Relaxed structures: Fm-3m HfN(100) on Fm-3m Co(110)

5 cells of HfN(100) on 6 of Co(110), with [031] along [001]; the film is strained by +4.1% and −1.9% in the plane and −0.1% along its normal. The learned potential PET-MAD placed the film on the substrate, for up to three pairs of terminations. DFT then relaxed up to 6 Å on each side of the interface, with the rest of the substrate held and the rest of the film rigid, and the same atoms of each slab alone.

The interface (60 Co, 30 Hf and 30 N atoms), relaxed in r2SCAN+rVV10:
120
Lattice="0 7.0045 0 -7.4294 0 0 0 0 38.4" pbc="T T F"
Co -6.191 1.751 6.868
Co -3.715 1.751 6.868
Co -1.238 1.751 6.868
Co -6.191 5.253 6.868
Co -3.715 5.253 6.868
Co -1.238 5.253 6.868
Co -4.953 0 8.106
Co -2.477 0 8.106
Co 0 0 8.106
Co -4.953 3.502 8.106
Co -2.477 3.502 8.106
Co 0 3.502 8.106
Co -6.191 1.751 9.344
Co -3.715 1.751 9.344
Co -1.238 1.751 9.344
Co -6.191 5.253 9.344
Co -3.715 5.253 9.344
Co -1.238 5.253 9.344
Co -4.953 0 10.582
Co -2.477 0 10.582
Co 0 0 10.582
Co -4.953 3.502 10.582
Co -2.477 3.502 10.582
Co 0 3.502 10.582
Co -6.191 1.751 11.821
Co -3.715 1.751 11.821
Co -1.238 1.751 11.821
Co -6.191 5.253 11.821
Co -3.715 5.253 11.821
Co -1.238 5.253 11.821
Co -4.953 3.493 13.04
Co -4.954 7.001 13.049
Co -0.004 7.003 13.048
Co -2.48 3.495 13.071
Co -0.008 3.494 13.074
Co -2.473 6.998 13.085
Co -6.195 1.748 14.309
Co -3.717 1.733 14.312
Co -1.247 1.752 14.331
Co -6.201 5.236 14.28
Co -1.243 5.233 14.327
Co -3.71 5.251 14.312
Co -4.943 3.494 15.437
Co -2.485 3.468 15.54
Co -4.978 6.98 15.467
Co -0.019 7.003 15.452
Co -2.464 0.006 15.585
Co -0.018 3.473 15.566
Co -6.258 5.212 16.732
Co -3.752 1.628 16.827
Co -6.192 1.796 16.82
Co -1.294 5.213 16.833
Co -3.657 5.267 16.811
Co -1.228 1.773 16.898
Co -5.009 3.576 17.744
Co -7.393 6.995 17.745
Co -4.988 6.876 17.81
Co -2.639 3.373 17.917
Co -0.096 3.664 18.21
Co -2.38 6.965 18.201
Hf -1.2 1.884 19.947
Hf -2.807 4.758 20.023
Hf -4.199 0.569 20.148
Hf -7.052 6.069 20.064
Hf -5.687 3.256 20.189
N -0.421 3.991 20.231
N -2.013 6.815 20.227
N -6.428 1.208 20.342
N -3.422 2.603 20.278
N -4.938 5.405 20.308
N -1.225 1.894 22.337
N -2.7 4.708 22.34
N -4.191 0.503 22.403
N -5.678 3.298 22.42
Hf -0.496 3.99 22.412
N -7.176 6.09 22.36
Hf -1.958 6.805 22.403
Hf -6.449 1.186 22.476
Hf -3.42 2.612 22.457
Hf -4.933 5.405 22.481
Hf -4.189 0.493 24.684
N -6.424 1.194 24.744
Hf -1.229 1.895 24.681
N -3.458 2.592 24.73
Hf -5.686 3.293 24.687
N -0.479 3.997 24.704
Hf -2.71 4.694 24.675
N -4.942 5.395 24.743
Hf -7.174 6.098 24.68
N -1.971 6.796 24.701
N -4.198 0.492 26.953
Hf -6.427 1.192 26.953
N -1.226 1.893 26.953
Hf -3.455 2.593 26.953
N -5.684 3.294 26.953
Hf -0.483 3.994 26.953
N -2.712 4.694 26.953
Hf -4.941 5.395 26.953
N -7.17 6.095 26.953
Hf -1.969 6.796 26.953
Hf -4.195 0.49 29.196
N -6.424 1.192 29.221
Hf -1.223 1.891 29.196
N -3.453 2.593 29.221
Hf -5.681 3.292 29.196
N -0.481 3.994 29.221
Hf -2.709 4.693 29.196
N -4.938 5.394 29.221
Hf -7.167 6.094 29.196
N -1.967 6.795 29.221
Hf -6.422 1.193 31.348
Hf -3.451 2.594 31.348
Hf -0.479 3.995 31.348
Hf -4.936 5.396 31.348
Hf -1.965 6.796 31.348
N -4.193 0.493 31.539
N -1.222 1.894 31.539
N -5.679 3.295 31.539
N -2.708 4.696 31.539
N -7.165 6.097 31.539

The strained slab of Fm-3m HfN(100) alone (30 Hf and 30 N atoms), relaxed in r2SCAN+rVV10:
60
Lattice="0 7.0045 0 -7.4294 0 0 0 0 25.6" pbc="T T F"
N -6.438 1.177 7.133
N -3.466 2.578 7.133
N -0.494 3.979 7.133
N -4.952 5.38 7.133
N -1.98 6.781 7.133
Hf -4.209 0.476 7.278
Hf -1.237 1.877 7.278
Hf -5.695 3.278 7.278
Hf -2.723 4.679 7.278
Hf -7.181 6.08 7.278
N -4.208 0.477 9.365
N -1.237 1.878 9.365
N -5.694 3.279 9.365
N -2.723 4.68 9.365
N -7.18 6.08 9.365
Hf -6.437 1.177 9.476
Hf -3.465 2.578 9.476
Hf -0.494 3.979 9.476
Hf -4.951 5.38 9.476
Hf -1.98 6.781 9.476
Hf -4.208 0.477 11.63
Hf -1.236 1.878 11.63
Hf -5.693 3.279 11.63
Hf -2.722 4.68 11.63
Hf -7.179 6.081 11.63
N -6.436 1.178 11.734
N -3.465 2.579 11.734
N -0.493 3.979 11.734
N -4.95 5.38 11.734
N -1.979 6.781 11.734
N -4.208 0.477 13.919
Hf -6.436 1.178 13.919
N -1.236 1.878 13.919
Hf -3.465 2.579 13.919
N -5.694 3.279 13.919
Hf -0.493 3.979 13.919
N -2.722 4.68 13.919
Hf -4.951 5.38 13.919
N -7.179 6.081 13.919
Hf -1.979 6.781 13.919
Hf -4.205 0.476 16.162
N -6.434 1.177 16.187
Hf -1.233 1.877 16.162
N -3.462 2.578 16.187
Hf -5.691 3.278 16.162
N -0.49 3.979 16.187
Hf -2.719 4.679 16.162
N -4.948 5.38 16.187
Hf -7.177 6.08 16.162
N -1.976 6.781 16.187
Hf -6.432 1.178 18.314
Hf -3.46 2.579 18.314
Hf -0.488 3.98 18.314
Hf -4.946 5.381 18.314
Hf -1.974 6.782 18.314
N -4.203 0.478 18.505
N -1.231 1.879 18.505
N -5.689 3.28 18.505
N -2.717 4.681 18.505
N -7.175 6.082 18.505
